Relaxed structures from a DFT study of H at the Σ9 (114)[1-10] symmetric tilt grain boundary in bcc Mo

They can include metastable forms and reference structures, such as a clean host or a free molecule. Learned potentials proposed many of the starting structures, and made any amorphous part.

A bicrystal and its third vector (HMo144), relaxed in r2SCAN:
145
Lattice="8.9117 0 0 0 9.4523 0.0031 0.0001 0.0089 27.3005" pbc="T T T"
Mo 1.115 3.695 0.084
Mo 5.57 3.695 0.084
Mo 3.342 8.422 0.084
Mo 7.798 8.422 0.084
Mo 1.114 1.066 0.282
Mo 5.571 1.066 0.282
Mo 3.342 5.792 0.281
Mo 7.798 5.792 0.282
Mo 3.342 3.182 1.464
Mo 7.798 3.182 1.464
Mo 1.115 7.908 1.464
Mo 5.57 7.908 1.464
Mo 3.342 0.618 2.089
Mo 7.798 0.618 2.089
Mo 1.115 5.345 2.089
Mo 5.57 5.345 2.089
Mo 1.114 2.656 2.863
Mo 5.57 2.656 2.863
Mo 3.342 7.383 2.863
Mo 7.798 7.383 2.862
Mo 1.114 0.058 3.556
Mo 5.57 0.058 3.556
Mo 3.342 4.783 3.555
Mo 7.798 4.784 3.555
Mo 3.342 2.127 4.349
Mo 7.798 2.127 4.349
Mo 1.115 6.853 4.349
Mo 5.57 6.853 4.349
Mo 1.114 4.252 5.049
Mo 5.57 4.252 5.049
Mo 3.342 8.978 5.05
Mo 7.798 8.977 5.049
Mo 1.114 1.622 5.816
Mo 5.57 1.622 5.816
Mo 3.342 6.349 5.816
Mo 7.798 6.35 5.814
Mo 3.342 3.735 6.527
Mo 7.798 3.736 6.525
Mo 1.115 8.461 6.529
Mo 5.57 8.461 6.529
Mo 3.343 1.089 7.324
Mo 7.798 1.089 7.323
Mo 1.115 5.816 7.322
Mo 5.57 5.816 7.322
Mo 1.116 3.204 8.029
Mo 5.57 3.204 8.029
Mo 3.343 7.929 8.032
Mo 7.798 7.93 8.03
Mo 1.116 0.577 8.787
Mo 5.569 0.577 8.787
Mo 3.342 5.307 8.785
Mo 7.798 5.308 8.781
Mo 3.343 2.699 9.503
Mo 7.798 2.695 9.493
Mo 1.115 7.426 9.506
Mo 5.57 7.426 9.506
Mo 3.343 0.039 10.293
Mo 7.798 0.038 10.293
Mo 1.12 4.766 10.285
Mo 5.565 4.766 10.285
Mo 1.116 2.165 10.995
Mo 5.569 2.165 10.996
Mo 3.343 6.891 11.003
Mo 7.799 6.896 10.998
Mo 3.343 4.192 11.713
Mo 7.799 4.201 11.677
Mo 1.115 8.918 11.724
Mo 5.57 8.918 11.724
Mo 3.343 1.646 12.388
Mo 7.799 1.646 12.381
Mo 1.114 6.367 12.39
Mo 5.572 6.366 12.389
Mo 1.115 1.029 13.736
Mo 5.571 1.031 13.736
Mo 7.799 5.749 13.739
Mo 3.342 5.751 13.739
H 7.815 3.694 13.762
Mo 1.089 3.66 13.916
Mo 5.596 3.661 13.92
Mo 3.343 8.388 13.911
Mo 7.798 8.388 13.906
Mo 3.343 1.566 15.114
Mo 7.799 1.569 15.123
Mo 1.116 6.291 15.119
Mo 5.569 6.291 15.119
Mo 3.343 4.123 15.748
Mo 1.115 8.851 15.744
Mo 5.571 8.851 15.743
Mo 7.799 4.137 15.803
Mo 1.116 2.088 16.519
Mo 5.57 2.088 16.519
Mo 3.343 6.816 16.514
Mo 7.799 6.819 16.518
Mo 1.122 4.688 17.217
Mo 5.563 4.688 17.217
Mo 3.343 9.413 17.208
Mo 7.799 9.413 17.207
Mo 3.343 2.616 18.003
Mo 7.799 2.612 18.013
Mo 1.115 7.344 18.003
Mo 5.57 7.344 18.003
Mo 1.116 0.491 18.706
Mo 5.57 0.491 18.706
Mo 3.343 5.22 18.708
Mo 7.799 5.222 18.715
Mo 1.116 3.12 19.473
Mo 5.57 3.12 19.473
Mo 3.343 7.847 19.472
Mo 7.799 7.848 19.474
Mo 3.343 1.008 20.184
Mo 7.799 1.007 20.185
Mo 1.115 5.735 20.185
Mo 5.57 5.735 20.185
Mo 3.343 3.654 20.981
Mo 7.799 3.654 20.983
Mo 1.115 8.379 20.98
Mo 5.57 8.379 20.98
Mo 1.115 1.54 21.688
Mo 5.57 1.54 21.688
Mo 3.343 6.266 21.688
Mo 7.799 6.267 21.69
Mo 1.115 4.165 22.443
Mo 5.571 4.165 22.443
Mo 3.343 8.891 22.442
Mo 7.799 8.891 22.443
Mo 3.343 2.044 23.159
Mo 7.799 2.044 23.159
Mo 1.115 6.77 23.159
Mo 5.571 6.77 23.159
Mo 3.343 4.705 23.947
Mo 7.799 4.705 23.948
Mo 1.115 9.431 23.946
Mo 5.571 9.431 23.946
Mo 1.115 2.579 24.655
Mo 5.571 2.579 24.655
Mo 3.343 7.306 24.656
Mo 7.799 7.306 24.655
Mo 3.343 0.552 25.371
Mo 7.799 0.552 25.371
Mo 1.115 5.278 25.372
Mo 5.571 5.278 25.372
Mo 3.343 3.101 26.041
Mo 7.798 3.101 26.041
Mo 1.115 7.828 26.041
Mo 5.57 7.828 26.041
